Relaxed crystal structures

Co5Ni2 (C2/m), relaxed in r2SCAN:
{"group": "C2/m", "cell": {"a": 7.759, "b": 3.531, "c": 5.497, "beta": 98.59}, "sites": [["Co", "2a", 0, 0, 0], ["Co", "4i", 0.1433, 0, 0.428], ["Co", "4i", 0.2863, 0, 0.8569], ["Ni", "4i", 0.4288, 0, 0.2874]]}

Co2NiSn3 (Cmmm), relaxed in r2SCAN:
{"group": "Cmmm", "cell": {"a": 5.265, "b": 9.075, "c": 4.28}, "sites": [["Sn", "2a", 0, 0, 0], ["Ni", "2b", 0.5, 0, 0], ["Co", "4e", 0.25, 0.25, 0], ["Sn", "4j", 0, 0.3318, 0.5]]}

Co2NiSb3 (P63/mcm), relaxed in r2SCAN:
{"group": "P6_3/mcm", "cell": {"a": 6.722, "c": 5.143}, "sites": [["Ni", "2b", 0, 0, 0], ["Co", "4d", "1/3", "2/3", 0], ["Sb", "6g", 0.3394, 0, 0.25]]}

Co2NiGe3 (Cmmm), relaxed in r2SCAN:
{"group": "Cmmm", "cell": {"a": 4.979, "b": 8.379, "c": 3.91}, "sites": [["Ge", "2a", 0, 0, 0], ["Ni", "2b", 0.5, 0, 0], ["Co", "4e", 0.25, 0.25, 0], ["Ge", "4j", 0, 0.3287, 0.5]]}

Co2NiSn3 (P6/mmm), relaxed in r2SCAN:
{"group": "P6/mmm", "cell": {"a": 5.257, "c": 12.861}, "sites": [["Ni", "3f", 0.5, 0, 0], ["Sn", "1a", 0, 0, 0], ["Sn", "4h", "1/3", "2/3", 0.1669], ["Co", "6i", 0.5, 0, 0.3336], ["Sn", "2e", 0, 0, 0.3327], ["Sn", "2d", "1/3", "2/3", 0.5]]}
